Relaxed structures: Immm V3B4(110) on Pm-3m BaSnO3(100)

3 cells of V3B4(110) on 5 of BaSnO3(100), with [3-31] along [012]; the film is strained by +2.6% and −0.8% in the plane and +0.0% along its normal. The learned potential PET-MAD placed the film on the substrate, for up to three pairs of terminations. DFT then relaxed up to 6 Å on each side of the interface, with the rest of the substrate held and the rest of the film rigid, and the same atoms of each slab alone.

The interface (60 B, 25 Ba, 75 O, 25 Sn and 45 V atoms), relaxed in r2SCAN+rVV10:
230
Lattice="4.1233 8.2465 0 -8.2465 4.1233 0 0 0 43.2" pbc="T T F"
O -2.065 2.06 6.528
O -6.188 6.183 6.528
O -2.065 6.183 6.528
O 2.059 6.183 6.528
O -2.065 10.307 6.528
Ba -8.245 4.122 6.652
Ba -4.122 4.122 6.652
Ba 0.001 4.122 6.652
Ba -4.122 8.245 6.652
Ba 0.001 8.245 6.652
Sn -2.063 2.059 8.567
O 0 2.06 8.589
O -6.184 4.122 8.589
O -2.061 4.122 8.589
Sn -6.186 6.183 8.567
O -4.123 6.183 8.589
Sn -2.063 6.183 8.567
O 0 6.183 8.589
Sn 2.061 6.183 8.567
O -6.184 8.245 8.589
O -2.061 8.245 8.589
O 2.062 8.245 8.589
O -4.123 10.307 8.589
Sn -2.063 10.306 8.567
O 0 10.307 8.589
O -2.063 2.062 10.638
O -6.186 6.185 10.638
O -2.063 6.185 10.638
O 2.061 6.185 10.638
O -2.063 10.309 10.638
Ba -4.126 4.12 10.667
Ba -0.003 4.12 10.667
Ba -4.126 8.244 10.667
Ba -0.002 8.244 10.667
Ba 4.121 8.244 10.667
O -4.123 2.062 12.701
Sn -2.062 2.062 12.701
O 0 2.062 12.701
O -6.185 4.123 12.701
O -2.062 4.123 12.701
O 2.062 4.123 12.701
Sn -6.185 6.185 12.701
O -4.123 6.185 12.701
Sn -2.062 6.185 12.701
O 0 6.185 12.701
Sn 2.062 6.185 12.701
O -2.062 8.247 12.701
O 2.062 8.246 12.701
O -4.123 10.308 12.701
Sn -2.062 10.308 12.701
Ba 0 0 14.763
O -2.062 2.062 14.763
Ba -4.123 4.123 14.763
Ba 0 4.123 14.763
O -6.185 6.185 14.763
O -2.062 6.185 14.763
O 2.062 6.185 14.763
Ba -4.123 8.246 14.763
Ba 0 8.246 14.763
O -2.062 10.308 14.763
O -4.123 2.062 16.825
Sn -2.062 2.062 16.825
O 0 2.062 16.825
O -6.185 4.123 16.825
O -2.062 4.123 16.825
O 2.062 4.123 16.825
Sn -6.185 6.185 16.825
O -4.123 6.185 16.825
Sn -2.062 6.185 16.825
O 0 6.185 16.825
Sn 2.062 6.185 16.825
O -2.062 8.247 16.825
O 2.062 8.246 16.825
O -4.123 10.308 16.825
Sn -2.062 10.308 16.825
Ba 0 0 18.886
O -2.062 2.062 18.886
Ba -4.123 4.123 18.886
Ba 0 4.123 18.886
O -6.185 6.185 18.886
O -2.062 6.185 18.886
O 2.062 6.185 18.886
Ba -4.123 8.246 18.886
Ba 0 8.246 18.886
O -2.062 10.308 18.886
O -0.005 2.067 20.857
Sn -2.058 6.192 20.95
O 0 6.173 20.931
Sn 2.065 6.188 20.942
O -2.066 8.239 20.896
O -4.121 10.32 20.895
Sn -2.037 2.078 20.958
O -6.174 4.11 20.993
O -2.096 4.14 20.962
O 2.045 4.111 20.952
Sn -6.228 6.176 20.962
O -4.148 6.194 20.979
O 2.087 8.261 20.961
Sn -2.064 10.291 20.951
O 0.009 10.282 20.994
Ba -4.19 8.273 22.8
Ba -4.161 4.126 22.895
Ba 0.138 8.19 22.915
O -1.83 2.127 23.033
O 2.08 6.168 23.042
O -1.949 6.278 23.027
O -2.227 10.18 23.019
Ba -0.007 0.011 23.068
Ba 0.001 4.172 23.065
O -6.479 6.165 23.076
O -4.301 6.21 24.449
O -4.057 2.115 24.479
Sn -1.809 10.004 25.046
Sn -2.183 2.224 25.108
O -1.981 4.363 25.136
Sn -2.44 6.372 25.052
Sn -6.159 6.195 25.18
O -1.155 7.956 25.153
O -6.444 3.804 25.261
Sn 2.489 6.094 25.327
O 2.466 8.468 25.341
O -3.655 8.998 25.295
O -0.051 2.152 25.448
O 1.559 4.126 25.379
O 0.675 6.631 26.509
V -0.644 0.746 27.011
V 0.317 3.337 27.07
V -6.598 3.367 27.208
V -1.943 4.777 27.25
V -1.083 7.464 27.222
V -3.365 8.95 27.217
B 0.19 5.55 27.278
B -3.231 6.747 27.317
B -4.628 10.874 27.32
B -1.947 2.616 27.356
B -6.614 5.61 27.358
B -1.256 9.78 27.357
B -2.443 1.244 28.236
B -5.402 4.831 28.247
B -3.792 5.374 28.197
B 0.043 9.025 28.221
B -5.198 9.505 28.222
B 1.45 4.807 28.282
V 1.532 7.204 28.343
V -3.955 3.069 28.376
V -5.274 7.189 28.366
B 0.884 3.561 29.337
B -0.493 7.708 29.344
B 2.897 8.807 29.315
V -1.275 2.828 29.355
B -5.996 3.582 29.369
B -2.598 4.696 29.363
V -7.306 5.418 29.353
V -0.425 5.415 29.362
V -2.636 6.953 29.369
B -3.979 8.83 29.368
V -1.827 9.549 29.387
V -4.037 11.098 29.368
B -4.773 2.851 30.415
B -3.139 3.389 30.404
V -4.641 5.179 30.402
V 2.232 5.177 30.409
B -6.146 6.969 30.4
B 0.729 6.984 30.402
B -4.511 7.513 30.406
B 2.364 7.526 30.412
V 0.866 9.294 30.395
V -0.617 0.833 31.478
B -1.921 2.684 31.469
V -6.628 3.404 31.489
V 0.246 3.405 31.475
V -1.988 4.95 31.482
B -6.695 5.68 31.467
B 0.18 5.681 31.469
B -3.299 6.808 31.477
V -1.126 7.533 31.475
V -3.367 9.075 31.486
B -1.195 9.803 31.48
B -4.677 10.937 31.475
B -2.475 1.387 32.521
V -3.974 3.178 32.513
B -5.474 4.969 32.521
B 1.398 4.969 32.521
B -3.85 5.51 32.521
V -5.348 7.301 32.513
V 1.524 7.301 32.513
B 0.023 9.092 32.521
B -5.224 9.633 32.521
B -1.261 0.681 33.582
V -1.319 2.949 33.596
B -6.021 3.676 33.581
B 0.851 3.676 33.581
B -2.635 4.805 33.582
V -7.335 5.524 33.595
V -0.463 5.524 33.595
V -2.693 7.072 33.596
B -0.524 7.799 33.581
B -4.01 8.928 33.582
V -1.837 9.647 33.595
V -4.068 11.195 33.596
B -4.81 2.952 34.633
B -3.169 3.499 34.634
V -4.685 5.31 34.586
V 2.187 5.31 34.586
B -6.185 7.075 34.633
B 0.687 7.075 34.633
B -4.543 7.622 34.634
B 2.329 7.622 34.634
V 0.813 9.434 34.586
V -6.649 3.565 35.65
V 0.223 3.565 35.65
V -1.151 7.688 35.65
V -0.69 0.971 35.652
V -2.064 5.094 35.652
V -3.439 9.217 35.652
B -1.948 2.835 35.829
B -6.76 5.811 35.826
B 0.112 5.811 35.826
B -3.322 6.958 35.829
B -1.262 9.935 35.826
B -4.696 11.081 35.829
V -4.035 3.364 36.581
V -5.409 7.487 36.581
V 1.463 7.487 36.581
B -2.534 1.476 36.71
B -5.475 5.076 36.709
B 1.397 5.076 36.709
B -3.909 5.599 36.71
B 0.023 9.2 36.709
B -5.283 9.723 36.71

The strained slab of Immm V3B4(110) alone (60 B and 45 V atoms), relaxed in r2SCAN+rVV10:
105
Lattice="4.1233 8.2465 0 -8.2465 4.1233 0 0 0 23.04" pbc="T T F"
B -1.844 2.617 6.791
B -6.77 5.557 6.791
B 0.102 5.557 6.791
B -3.218 6.74 6.791
B -1.273 9.68 6.791
B -4.593 10.864 6.791
V -0.569 0.696 6.864
V 0.234 3.254 6.863
V -1.943 4.82 6.864
V -1.14 7.378 6.863
V -3.318 8.943 6.864
V -2.515 11.501 6.863
B -2.47 1.268 7.679
B -5.46 4.853 7.68
B 1.412 4.853 7.679
B -3.845 5.391 7.679
B 0.037 8.976 7.679
B -5.219 9.514 7.679
V -3.963 3.054 7.856
V -5.338 7.177 7.855
V 1.535 7.177 7.856
V -1.304 2.839 8.907
B -6.001 3.587 8.888
B 0.871 3.587 8.888
B -2.653 4.703 8.888
V -7.336 5.41 8.907
V -0.464 5.41 8.907
V -2.679 6.962 8.907
B -0.503 7.71 8.888
B -4.027 8.826 8.888
B 2.845 8.826 8.888
V -1.838 9.533 8.907
V -4.053 11.085 8.907
B -4.797 2.85 9.93
B -3.173 3.391 9.93
V -4.671 5.178 9.928
V 2.201 5.178 9.928
B -6.172 6.973 9.93
B 0.701 6.973 9.93
B -4.548 7.514 9.93
B 2.325 7.514 9.93
V 0.827 9.302 9.928
V -0.645 0.832 11.006
B -1.958 2.691 11.005
V -6.659 3.409 11.005
V 0.213 3.409 11.005
V -2.019 4.955 11.006
B -6.724 5.684 11.005
B 0.149 5.684 11.005
B -3.333 6.814 11.005
V -1.161 7.532 11.005
V -3.394 9.079 11.006
B -1.226 9.807 11.004
B -4.707 10.937 11.005
B -2.507 1.393 12.049
V -4.006 3.183 12.041
B -5.507 4.975 12.048
B 1.366 4.975 12.048
B -3.882 5.516 12.049
V -5.38 7.307 12.041
V 1.492 7.307 12.041
B -0.009 9.098 12.048
B -5.256 9.639 12.049
B -1.293 0.687 13.11
V -1.351 2.955 13.123
B -6.053 3.682 13.109
B 0.819 3.682 13.109
B -2.667 4.811 13.11
V -7.367 5.53 13.122
V -0.495 5.53 13.122
V -2.725 7.078 13.123
B -0.556 7.805 13.109
B -4.042 8.934 13.11
V -1.869 9.653 13.122
V -4.1 11.201 13.123
V -4.717 5.316 14.113
V 2.155 5.316 14.113
V 0.781 9.44 14.113
B -4.842 2.958 14.16
B -3.201 3.505 14.161
B -6.217 7.081 14.16
B 0.656 7.081 14.16
B -4.575 7.628 14.161
B 2.297 7.628 14.161
V -0.722 0.977 15.179
V -6.681 3.571 15.177
V 0.191 3.571 15.177
V -2.096 5.1 15.179
V -1.183 7.694 15.177
V -3.471 9.223 15.179
B -1.98 2.841 15.356
B -6.792 5.817 15.353
B 0.08 5.817 15.353
B -3.354 6.964 15.356
B -1.294 9.941 15.353
B -4.728 11.087 15.356
V -4.067 3.37 16.108
V -5.441 7.493 16.108
V 1.431 7.493 16.108
B -2.567 1.482 16.237
B -5.507 5.082 16.236
B 1.365 5.082 16.236
B -3.941 5.605 16.237
B -0.009 9.205 16.236
B -5.315 9.729 16.237

The interface (60 B, 25 Ba, 75 O, 25 Sn and 45 V atoms), relaxed in r2SCAN+rVV10:
230
Lattice="4.1233 8.2465 0 -8.2465 4.1233 0 0 0 43.2" pbc="T T F"
O -2.065 2.06 6.625
O -6.188 6.183 6.625
O -2.065 6.183 6.625
O 2.059 6.183 6.625
O -2.065 10.307 6.625
Ba -8.245 4.122 6.749
Ba -4.122 4.122 6.749
Ba 0.001 4.122 6.749
Ba -4.122 8.245 6.749
Ba 0.001 8.245 6.749
Sn -2.063 2.059 8.664
O 0 2.06 8.685
O -6.184 4.122 8.686
O -2.061 4.122 8.686
Sn -6.186 6.183 8.664
O -4.123 6.183 8.685
Sn -2.063 6.183 8.664
O 0 6.183 8.685
Sn 2.061 6.183 8.664
O -6.184 8.245 8.686
O -2.061 8.245 8.686
O 2.062 8.245 8.686
O -4.123 10.307 8.685
Sn -2.063 10.306 8.664
O 0 10.307 8.685
O -2.063 2.062 10.735
O -6.186 6.185 10.735
O -2.063 6.185 10.735
O 2.061 6.185 10.735
O -2.063 10.309 10.735
Ba -4.126 4.12 10.764
Ba -0.003 4.12 10.764
Ba -4.126 8.244 10.764
Ba -0.002 8.244 10.764
Ba 4.121 8.244 10.764
O -4.123 2.062 12.798
Sn -2.062 2.062 12.798
O 0 2.062 12.798
O -6.185 4.123 12.798
O -2.062 4.123 12.798
O 2.062 4.123 12.798
Sn -6.185 6.185 12.798
O -4.123 6.185 12.798
Sn -2.062 6.185 12.798
O 0 6.185 12.798
Sn 2.062 6.185 12.798
O -2.062 8.247 12.798
O 2.062 8.246 12.798
O -4.123 10.308 12.798
Sn -2.062 10.308 12.798
Ba 0 0 14.86
O -2.062 2.062 14.86
Ba -4.123 4.123 14.86
Ba 0 4.123 14.86
O -6.185 6.185 14.86
O -2.062 6.185 14.86
O 2.062 6.185 14.86
Ba -4.123 8.246 14.86
Ba 0 8.246 14.86
O -2.062 10.308 14.86
O -4.123 2.062 16.921
Sn -2.062 2.062 16.921
O 0 2.062 16.921
O -6.185 4.123 16.921
O -2.062 4.123 16.921
O 2.062 4.123 16.921
Sn -6.185 6.185 16.921
O -4.123 6.185 16.921
Sn -2.062 6.185 16.921
O 0 6.185 16.921
Sn 2.062 6.185 16.921
O -2.062 8.247 16.921
O 2.062 8.246 16.921
O -4.123 10.308 16.921
Sn -2.062 10.308 16.921
Ba 0 0 18.983
O -2.062 2.062 18.983
Ba -4.123 4.123 18.983
Ba 0 4.123 18.983
O -6.185 6.185 18.983
O -2.062 6.185 18.983
O 2.062 6.185 18.983
Ba -4.123 8.246 18.983
Ba 0 8.246 18.983
O -2.062 10.308 18.983
O 0.008 2.04 21.039
O -4.131 2.096 21.047
O -2.061 4.124 21.05
Sn -6.189 6.173 21.04
O -4.144 6.162 21.027
Sn -2.062 6.195 21.035
O 0.002 6.184 21.028
Sn 2.063 6.188 21.035
O -6.161 8.232 21.023
O -2.081 8.272 21.005
O 2.059 8.253 21.026
O -4.106 10.338 21.022
Sn -2.061 10.325 21.034
Sn -2.061 2.063 21.073
O -6.191 4.126 21.108
Ba -0.03 4.096 23.042
O -2.165 6.291 23.039
Ba -4.128 8.256 22.977
Ba -4.063 4.1 23.134
O 2.178 6.152 23.053
Ba 0.042 8.29 23.06
O -2.048 2.025 23.165
O -6.256 6.23 23.171
Ba 4.043 8.279 23.155
O -2.018 10.261 23.156
O -0.002 6.185 24.517
O -2.051 4.084 24.862
O -3.972 6.384 24.956
O -4.285 10.142 25.048
Sn -1.95 6.102 25.11
Sn 1.931 6.282 25.13
O 2.057 8.311 25.061
Sn -2.294 10.208 25.142
Sn -5.942 6.291 25.166
O -6.232 4.105 25.323
O 1.69 4.212 25.424
O -1.599 8.212 25.374
Sn -2.066 2.113 25.528
O -4.233 2.237 25.597
O 0.144 2.07 25.698
B -0.485 10.351 27
B 0.451 1.614 27.064
V 0.724 3.951 27.199
V -0.847 8.014 27.238
V -6.23 3.958 27.281
B -0.875 5.725 27.264
B 0.708 6.277 27.288
B -6.13 6.225 27.384
B -2.171 9.959 27.384
B -0.063 0.302 28.116
B -1.42 4.378 28.142
B -4.85 5.519 28.207
B 2.007 5.556 28.178
V 1.882 7.825 28.236
B -2.805 8.558 28.179
B 0.592 9.663 28.165
V -1.384 2.144 28.337
V -3.597 3.675 28.325
V -2.698 6.286 28.326
V -4.967 7.815 28.335
V -4.074 10.419 28.302
B -0.211 3.718 29.287
B -7.1 3.755 29.311
B -5.446 4.261 29.342
B 1.422 4.269 29.303
V -0.072 6.057 29.346
B -1.59 7.86 29.321
B 0.041 8.403 29.29
V -6.963 6.052 29.353
V -1.452 10.203 29.388
V -2.94 1.7 30.353
B -0.755 2.435 30.379
B -4.247 3.557 30.401
V -2.061 4.292 30.359
V -4.308 5.821 30.384
V 2.565 5.832 30.361
B -2.122 6.558 30.384
B -5.625 7.683 30.388
B 1.257 7.684 30.355
V -3.438 8.413 30.366
V 3.438 8.41 30.36
B -3.501 10.692 30.38
B 0.453 1.726 31.446
V -6.291 4.056 31.45
V 0.583 4.057 31.435
B -0.913 5.845 31.443
B -6.167 6.388 31.441
B 0.714 6.394 31.436
V -0.786 8.176 31.434
B -2.292 9.973 31.44
B -0.664 10.511 31.454
B -0.09 0.429 32.49
V -1.402 2.284 32.489
V -3.637 3.829 32.49
B -1.464 4.552 32.49
B -4.948 5.681 32.49
B 1.924 5.681 32.49
V -2.776 6.407 32.489
V -5.011 7.953 32.49
V 1.861 7.953 32.49
B -2.839 8.675 32.49
B 0.55 9.804 32.49
V -4.151 10.531 32.489
B -7.121 3.852 33.553
B -0.248 3.852 33.553
B -5.5 4.392 33.554
B 1.372 4.392 33.554
V -6.995 6.18 33.553
V -0.123 6.18 33.553
B -1.623 7.975 33.553
B -0.002 8.515 33.554
V -1.497 10.303 33.553
V -2.956 1.831 34.58
B -0.765 2.544 34.601
B -4.302 3.656 34.601
V -2.122 4.399 34.579
V -4.33 5.955 34.58
V 2.542 5.955 34.58
B -2.139 6.667 34.601
B -5.676 7.779 34.601
B 1.196 7.779 34.601
V -3.496 8.523 34.579
V 3.376 8.523 34.579
B -3.514 10.79 34.601
V -6.336 4.202 35.614
V 0.536 4.202 35.614
V -0.838 8.326 35.614
B 0.425 1.848 35.791
B -0.95 5.971 35.791
B -6.208 6.511 35.796
B 0.664 6.511 35.796
B -2.324 10.095 35.791
B -0.711 10.634 35.796
V -1.481 2.416 36.608
V -3.645 3.986 36.608
V -2.856 6.54 36.608
V -5.019 8.109 36.608
V 1.853 8.109 36.608
V -4.23 10.663 36.608
B -0.179 0.501 36.689
B -1.554 4.625 36.689
B -4.912 5.798 36.691
B 1.96 5.798 36.691
B -2.928 8.748 36.689
B 0.585 9.921 36.691

The strained slab of Immm V3B4(110) alone (60 B and 45 V atoms), relaxed in r2SCAN+rVV10:
105
Lattice="4.1233 8.2465 0 -8.2465 4.1233 0 0 0 23.04" pbc="T T F"
B 0.517 1.697 6.789
B -0.857 5.82 6.789
B -6.164 6.342 6.789
B 0.708 6.342 6.789
B -2.232 9.943 6.789
B -0.666 10.465 6.789
V -6.235 3.947 6.929
V 0.637 3.947 6.929
V -0.738 8.07 6.929
B -0.084 0.34 7.653
B -1.459 4.463 7.653
B -4.869 5.617 7.653
B 2.003 5.617 7.653
B -2.833 8.586 7.653
B 0.629 9.74 7.653
V -1.333 2.221 7.852
V -3.624 3.748 7.852
V -2.708 6.344 7.852
V -4.998 7.871 7.852
V 1.874 7.871 7.852
V -4.082 10.467 7.852
B -7.098 3.791 8.868
B -0.226 3.791 8.868
B -5.452 4.34 8.868
B 1.42 4.34 8.868
V -6.955 6.106 8.918
V -0.083 6.106 8.918
B -1.6 7.915 8.868
B 0.046 8.463 8.868
V -1.458 10.229 8.918
V -2.938 1.76 9.911
B -0.754 2.491 9.931
B -4.25 3.617 9.931
V -2.063 4.342 9.911
V -4.313 5.883 9.911
V 2.56 5.883 9.911
B -2.128 6.615 9.931
B -5.624 7.74 9.931
B 1.248 7.74 9.931
V -3.438 8.466 9.911
V 3.434 8.466 9.911
B -3.503 10.738 9.931
B 0.455 1.779 10.994
V -6.288 4.104 10.988
V 0.584 4.104 10.988
B -0.919 5.902 10.994
B -6.164 6.445 10.994
B 0.708 6.445 10.994
V -0.79 8.227 10.988
B -2.293 10.026 10.994
B -0.667 10.568 10.994
B -0.091 0.483 12.037
V -1.403 2.338 12.035
V -3.638 3.883 12.036
B -1.466 4.606 12.037
B -4.949 5.735 12.036
B 1.923 5.735 12.036
V -2.778 6.461 12.035
V -5.013 8.007 12.036
V 1.859 8.007 12.036
B -2.84 8.729 12.037
B 0.549 9.858 12.036
V -4.152 10.584 12.035
B -7.122 3.906 13.1
B -0.25 3.906 13.1
B -5.501 4.446 13.1
B 1.371 4.446 13.1
V -6.996 6.234 13.1
V -0.124 6.234 13.1
B -1.624 8.029 13.1
B -0.004 8.569 13.1
V -1.499 10.357 13.1
V -2.957 1.885 14.126
B -0.766 2.598 14.147
B -4.303 3.71 14.148
V -2.123 4.453 14.126
V -4.331 6.008 14.126
V 2.541 6.008 14.126
B -2.141 6.721 14.147
B -5.678 7.833 14.148
B 1.195 7.833 14.148
V -3.497 8.577 14.126
V 3.375 8.577 14.126
B -3.515 10.844 14.147
V -6.337 4.256 15.161
V 0.535 4.256 15.161
V -0.839 8.38 15.161
B 0.423 1.902 15.338
B -4.835 2.441 15.342
B -0.951 6.025 15.338
B -6.21 6.565 15.342
B 0.662 6.565 15.342
B -2.325 10.149 15.338
B -0.18 0.555 16.236
V -1.483 2.47 16.155
V -3.646 4.039 16.155
B -1.555 4.678 16.236
B -4.914 5.852 16.237
B 1.959 5.852 16.237
V -2.857 6.593 16.155
V -5.021 8.163 16.155
V 1.851 8.163 16.155
B -2.929 8.802 16.236
B 0.584 9.975 16.237
V -4.231 10.717 16.155

The interface (60 B, 25 Ba, 75 O, 25 Sn and 45 V atoms), relaxed in r2SCAN+rVV10:
230
Lattice="4.1233 8.2465 0 -8.2465 4.1233 0 0 0 44.8" pbc="T T F"
Sn -2.063 2.06 7.021
O -0.001 2.059 7.003
O -6.182 4.122 7.003
O -2.059 4.122 7.003
Sn -6.187 6.184 7.021
O -4.124 6.182 7.003
Sn -2.063 6.184 7.021
O -0.001 6.182 7.003
Sn 2.06 6.184 7.021
O -6.182 8.245 7.003
O -2.059 8.245 7.003
O 2.064 8.245 7.003
O -4.124 10.306 7.003
Sn -2.063 10.307 7.021
O -0.001 10.306 7.003
O -2.062 2.061 9.048
Ba -4.125 4.12 8.994
Ba -0.002 4.12 8.994
O -6.185 6.184 9.048
O -2.062 6.184 9.048
O 2.062 6.184 9.048
Ba -4.125 8.243 8.994
Ba -0.002 8.243 8.994
Ba 4.122 8.243 8.994
O -2.062 10.307 9.048
O -4.123 2.061 11.104
Sn -2.061 2.06 11.11
O 0.001 2.061 11.104
O -6.183 4.122 11.104
O -2.059 4.122 11.104
Sn -6.184 6.183 11.11
O -4.123 6.184 11.104
Sn -2.061 6.183 11.11
O 0.001 6.184 11.104
Sn 2.062 6.183 11.11
O -6.183 8.245 11.104
O -2.059 8.245 11.104
O 2.064 8.245 11.104
O -4.122 10.308 11.104
Sn -2.061 10.306 11.11
Ba 0 0 13.164
O -2.062 2.062 13.164
Ba -4.123 4.123 13.164
Ba 0 4.123 13.164
O -6.185 6.185 13.164
O -2.062 6.185 13.164
O 2.062 6.185 13.164
Ba -4.123 8.246 13.164
Ba 0 8.246 13.164
O -2.062 10.308 13.164
O -4.123 2.062 15.226
Sn -2.062 2.062 15.226
O 0 2.062 15.226
O -6.185 4.123 15.226
O -2.062 4.123 15.226
O 2.062 4.123 15.226
Sn -6.185 6.185 15.226
O -4.123 6.185 15.226
Sn -2.062 6.185 15.226
O 0 6.185 15.226
Sn 2.062 6.185 15.226
O -2.062 8.247 15.226
O 2.062 8.246 15.226
O -4.123 10.308 15.226
Sn -2.062 10.308 15.226
Ba 0 0 17.287
O -2.062 2.062 17.287
Ba -4.123 4.123 17.287
Ba 0 4.123 17.287
O -6.185 6.185 17.287
O -2.062 6.185 17.287
O 2.062 6.185 17.287
Ba -4.123 8.246 17.287
Ba 0 8.246 17.287
O -2.062 10.308 17.287
O -4.123 2.062 19.349
Sn -2.062 2.062 19.349
O 0 2.062 19.349
O -6.185 4.123 19.349
O -2.062 4.123 19.349
O 2.062 4.123 19.349
Sn -6.185 6.185 19.349
O -4.123 6.185 19.349
Sn -2.062 6.185 19.349
O 0 6.185 19.349
Sn 2.062 6.185 19.349
O -2.062 8.247 19.349
O 2.062 8.246 19.349
O -4.123 10.308 19.349
Sn -2.062 10.308 19.349
O -2.147 2.087 21.415
Ba -4.142 4.146 21.387
Ba 0.024 4.123 21.395
O -6.17 6.13 21.423
O -2.087 6.216 21.415
O 2.074 6.237 21.416
Ba -4.16 8.242 21.383
Ba 0.025 8.213 21.372
O -1.984 10.235 21.426
Ba -4.122 12.365 21.394
Sn -2.1 2.095 23.443
O -6.173 8.241 23.365
O -0.036 2.023 23.474
O -6.199 4.053 23.544
Sn -6.189 6.162 23.501
Sn -2.055 6.176 23.45
O -0.006 6.203 23.467
Sn 2.054 6.199 23.494
Sn -2.038 10.238 23.457
O -4.087 10.284 23.488
O -2.052 4.14 23.618
O -4.111 6.145 23.59
O 2.067 8.291 23.57
O -2.069 8.204 23.808
O -0.015 10.288 23.839
Ba -4.094 12.304 25.407
Ba 0.161 4.068 25.461
O -6.252 6.182 25.511
O 2.129 6.186 25.502
Ba -4.344 8.282 25.503
Ba -4.426 4.171 25.768
Ba 0.147 8.147 25.801
O -2.308 10.109 26.32
O -2.219 2.872 26.409
O -1.226 5.982 26.466
V -2.072 3.016 28.115
V -2.531 9.874 28.05
V -1.254 5.733 28.175
B -6.86 3.929 28.423
B -4.655 9.144 28.449
B 2.196 9.055 28.402
V 0.133 1.549 28.519
B 0.012 3.838 28.47
B -3.388 5.077 28.482
V 3.452 7.203 28.519
B -1.334 8.073 28.484
V -3.372 7.253 28.56
B -5.562 3.108 29.269
B 1.323 3.129 29.32
B -3.918 3.633 29.266
B -0.08 7.232 29.316
B -5.3 7.784 29.299
B 1.546 7.754 29.304
V -5.438 5.452 29.466
V 1.438 5.451 29.462
V 0.063 9.553 29.47
B -2.735 2.954 30.444
B -1.982 10.085 30.441
V -1.396 1.108 30.498
B 0.777 1.86 30.521
V -0.57 3.684 30.517
V -2.782 5.202 30.527
B -0.622 5.962 30.466
B -4.135 7.096 30.533
B 2.748 7.088 30.517
V -1.953 7.787 30.51
V -4.149 9.354 30.536
V -3.299 11.908 30.508
B -3.269 1.656 31.518
V -4.762 3.428 31.495
B -6.271 5.233 31.546
B 0.588 5.24 31.527
B -4.644 5.771 31.543
B 2.224 5.769 31.537
V -6.149 7.578 31.539
V 0.716 7.557 31.535
B -0.779 9.364 31.514
V 0.113 1.669 32.615
V -2.127 3.211 32.614
B -6.82 3.94 32.611
B 0.048 3.95 32.607
B -3.435 5.067 32.613
V -1.262 5.792 32.617
V -3.494 7.338 32.627
V 3.376 7.336 32.616
B -1.321 8.078 32.608
B -4.808 9.2 32.618
B 2.059 9.199 32.606
V -2.63 9.918 32.61
V -5.481 5.568 33.648
V 1.391 5.568 33.648
V 0.017 9.691 33.648
B -5.607 3.236 33.656
B 1.265 3.236 33.656
B -3.983 3.777 33.656
B -0.109 7.359 33.656
B -5.357 7.9 33.656
B 1.515 7.9 33.656
V -1.452 1.216 34.731
B 0.718 1.943 34.716
B -2.768 3.072 34.717
V -7.468 3.791 34.73
V -0.596 3.791 34.73
V -2.826 5.339 34.731
B -0.656 6.066 34.716
B -4.143 7.195 34.717
B 2.73 7.195 34.717
V -1.97 7.914 34.73
V -4.2 9.462 34.731
B -2.031 10.189 34.716
V -4.818 3.577 35.721
V -6.192 7.701 35.721
V 0.68 7.701 35.721
B -3.301 1.766 35.769
B -6.317 5.342 35.768
B 0.555 5.342 35.768
B -4.676 5.889 35.769
B 2.196 5.889 35.769
B -0.82 9.465 35.768
V 0.09 1.832 36.785
V -2.197 3.361 36.787
V -1.284 5.955 36.785
V -3.571 7.484 36.787
V 3.301 7.484 36.787
V -2.658 10.079 36.785
B -2.08 1.102 36.964
B -6.893 4.078 36.961
B -0.021 4.078 36.961
B -3.455 5.225 36.964
B -1.395 8.201 36.961
B -4.829 9.348 36.964
V -5.542 5.754 37.716
V 1.331 5.754 37.716
V -0.044 9.877 37.716
B -5.608 3.343 37.844
B 1.264 3.343 37.844
B -4.042 3.866 37.845
B -0.11 7.466 37.844
B -5.416 7.989 37.845
B 1.456 7.989 37.845
